Relaxed surfaces of MgCd2ZnSe4 (I-4)

Miller indices refer to the conventional cell with roughly a = 6.0 Å, c = 12.0 Å. A slab's termination, or an adsorbate's site, needn't be the most stable one. Unless it was free, the lattice is the bulk crystal's, which may come from another functional.

A (110) slab (6 Cd, 3 Mg, 12 Se and 3 Zn atoms), relaxed in r2SCAN+rVV10 with the first 8 atoms held:
24
Lattice="7.2624 0 0 -2.394 6.8565 0 0 0 25.06" pbc="T T F"
Cd 3.631 0 11.446
Zn -1.197 3.428 11.446
Se 1.126 4.213 11.395
Se 6.091 0.976 11.497
Se 4.921 4.304 13.43
Mg 0 0 13.548
Cd 2.434 3.428 13.548
Se 2.427 0.792 13.665
Se 5.994 0.741 7.017
Se 1.348 4.351 7.116
Cd -0.881 3.198 7.721
Zn 1.553 6.63 7.76
Cd 7.191 0.033 9.247
Se 2.442 0.892 9.247
Mg 2.403 3.461 9.261
Se 4.82 4.258 9.511
Se 5.937 0.804 15.578
Zn 3.593 0.035 15.731
Cd 6.018 3.455 15.722
Se 1.237 4.415 15.693
Mg 2.745 3.227 17.322
Cd -2.071 6.596 17.282
Se 2.611 0.779 17.817
Se 4.951 4.154 18.021

A (110) slab (12 Cd, 6 Mg, 24 Se and 6 Zn atoms), relaxed in r2SCAN+rVV10:
48
Lattice="8.409 0 0 0 11.8431 0 0 0 26.9936" pbc="T T F"
Se 6.089 3.943 6.911
Se 1.974 10.008 6.95
Cd 7.155 5.853 7.954
Mg 2.032 0.239 8.131
Zn 6.147 2.967 9.031
Se 4.175 7.298 8.973
Zn 2.374 8.954 8.958
Se 0.001 1.562 9.116
Se 4.088 1.456 9.267
Se 0.05 7.486 9.362
Cd 6.162 8.701 9.734
Cd 2.043 2.898 9.993
Se 6.329 4.281 11.191
Se 2.171 10.217 11.195
Cd 0.142 0.075 11.296
Cd 4.338 6.057 11.252
Mg 4.095 0.054 11.413
Mg 8.26 5.977 11.426
Se 6.279 10.552 11.503
Se 2.068 4.729 11.723
Zn 6.307 9.032 13.426
Se 0.182 1.584 13.501
Se 4.015 1.58 13.491
Cd 6.298 2.948 13.503
Se 4.394 7.501 13.503
Se 8.227 7.505 13.492
Cd 2.111 8.869 13.491
Zn 2.102 3.11 13.568
Se 6.341 10.651 15.27
Se 2.131 4.631 15.491
Mg 0.149 0.055 15.568
Mg 4.314 5.976 15.58
Cd 4.071 0.135 15.742
Cd 8.267 5.997 15.698
Se 6.238 4.295 15.799
Se 2.08 10.202 15.803
Cd 6.366 8.819 17
Cd 2.247 2.779 17.26
Se 8.359 1.564 17.632
Se 4.321 7.377 17.727
Se 8.408 7.484 17.877
Se 4.234 1.377 18.021
Zn 6.035 3.033 18.035
Zn 2.262 8.888 17.963
Mg 6.377 6.16 18.863
Cd 1.254 11.775 19.039
Se 6.435 4.086 20.043
Se 2.32 9.865 20.082

A (102) slab (10 Cd, 5 Mg, 20 Se and 5 Zn atoms), relaxed in r2SCAN+rVV10 with the first 8 atoms held:
40
Lattice="5.9461 0 0 0 16.7834 0 0 0 22.946" pbc="T T F"
Se 1.533 6.315 11.386
Cd 0 4.161 11.499
Mg 0 8.357 11.499
Se 1.367 10.517 11.494
Zn 0 12.553 11.499
Cd 0 16.749 11.499
Se 1.606 2.058 11.56
Se 1.44 14.538 11.554
Se 1.583 10.542 7.033
Se 1.502 14.757 7.106
Se 1.558 1.944 7.205
Se 1.758 6.259 7.197
Mg 0.358 12.615 7.707
Cd 0.4 4.16 7.811
Cd 0.404 8.375 7.778
Zn 0.42 16.743 7.82
Se 4.49 0.012 9.308
Mg 2.954 2.061 9.332
Zn 2.928 6.274 9.32
Cd 2.903 10.473 9.302
Cd 2.915 14.657 9.318
Se 4.311 4.232 9.415
Se 4.376 8.27 9.468
Se 4.532 12.559 9.485
Se 4.454 12.579 13.456
Se 4.306 0.028 13.58
Se 4.393 4.049 13.637
Se 4.551 8.332 13.631
Zn 2.919 2.07 13.674
Cd 2.913 6.246 13.687
Cd 2.917 10.427 13.685
Mg 2.941 14.639 13.674
Zn 0.41 8.331 15.2
Cd 0.405 12.477 15.216
Cd 0.405 16.753 15.189
Mg 0.359 4.158 15.264
Se 1.709 2.115 15.771
Se 1.468 6.318 15.875
Se 1.548 10.283 15.928
Se 1.664 14.617 15.878

A (103) slab (16 Cd, 8 Mg, 32 Se and 8 Zn atoms), relaxed in r2SCAN+rVV10 with the first 22 atoms held:
64
Lattice="11.111 0 0 3.1821 11.4586 0 0 0 27.5354" pbc="T T F"
Se 3.24 0.767 11.72
Se 4.831 6.496 11.72
Zn 5.529 1.55 12.123
Zn 7.12 7.279 12.123
Se 8.6 5.374 12.567
Se 10.191 11.104 12.567
Cd 9.494 0.449 12.945
Cd 11.085 6.178 12.945
Se 1.51 4.085 13.416
Se 3.101 9.814 13.416
Cd 3.938 5.077 13.768
Cd 5.529 10.807 13.768
Se 5.584 3.029 14.079
Se 7.175 8.758 14.079
Mg 7.903 3.977 14.59
Mg 9.494 9.706 14.59
Se 9.578 2.092 15.009
Se 11.169 7.821 15.009
Zn 11.867 2.876 15.412
Zn 13.458 8.605 15.412
Se 2.236 0.971 15.856
Se 3.827 6.7 15.856
Se 5.634 5.838 7.151
Se 4.115 0.282 7.389
Cd 3.193 2.427 8.145
Se 9.572 4.961 8.206
Mg 7.659 6.629 8.256
Se 11.244 10.684 8.272
Mg 6.309 0.958 8.469
Se 3.844 9.664 9.079
Zn 11.425 5.772 9.31
Cd 4.861 5.248 9.44
Zn 13.268 11.278 9.351
Se 2.271 4.284 9.505
Cd 6.229 10.553 9.601
Se 6.162 2.838 10.135
Se 7.843 8.459 10.073
Cd 8.634 3.795 10.392
Cd 10.252 9.506 10.41
Se 10.325 1.743 10.782
Se 11.963 7.498 10.836
Mg 3.265 8.45 11.219
Mg 1.55 2.625 11.362
Cd 4.709 1.731 16.155
Cd 6.235 7.657 16.334
Se 7.892 5.495 16.645
Se 9.466 11.156 16.703
Cd 8.743 0.629 17.109
Cd 10.344 6.465 17.171
Se 12.011 4.368 17.354
Se 13.538 10.038 17.422
Mg 4.802 10.931 17.935
Mg 3.202 5.529 18.028
Se 4.954 3.572 18.11
Zn 7.405 3.808 18.208
Zn 8.675 9.458 18.23
Se 6.377 9.041 18.516
Cd 10.962 2.703 19.028
Cd 12.675 8.223 19.211
Se 8.494 2.105 19.34
Se 10.091 7.926 19.318
Cd 3.307 2.325 19.475
Se 1.409 0.922 20.135
Se 3.073 6.523 20.24

A (114) slab (10 Cd, 5 Mg, 20 Se and 5 Zn atoms), relaxed in r2SCAN+rVV10 with the first 16 atoms held:
40
Lattice="8.409 0 0 4.2045 10.2848 0 0 0 25.4365" pbc="T T F"
Se 2.051 0.943 10.849
Zn 2.102 3.395 10.884
Cd 6.307 3.395 10.884
Se 6.358 0.751 10.984
Se 8.527 4.266 12.032
Se 4.087 4.182 12.09
Cd 4.205 6.819 12.094
Mg 8.409 6.819 12.094
Se 10.46 7.79 13.27
Cd 6.307 10.242 13.304
Zn 10.511 10.242 13.304
Se 6.358 7.598 13.405
Se 8.292 0.745 14.511
Se 4.322 0.828 14.452
Mg 4.205 3.381 14.515
Cd 8.409 3.381 14.515
Se 4.131 0.738 7.03
Se 8.145 0.689 7.173
Cd 1.872 2 7.507
Mg 6.123 2.167 7.487
Se 6.906 4.359 8.459
Se 2.809 4.116 8.63
Cd 10.017 6.279 8.965
Zn 5.988 6.427 9.031
Cd 4.215 0.098 9.548
Se 4.028 7.634 9.555
Mg 12.594 10.243 9.594
Se 8.039 7.699 9.693
Se 6.254 4.466 15.609
Se 2.159 4.307 15.754
Zn 6.286 7.115 15.824
Cd 10.493 7.183 15.862
Mg 4.202 10.022 17.003
Cd 8.405 10.006 16.978
Se 8.263 7.429 17.132
Se 4.314 7.518 17.103
Zn 2.099 2.541 17.152
Cd 6.306 2.602 17.227
Se 2.052 0.663 18.328
Se 6.347 0.488 18.414
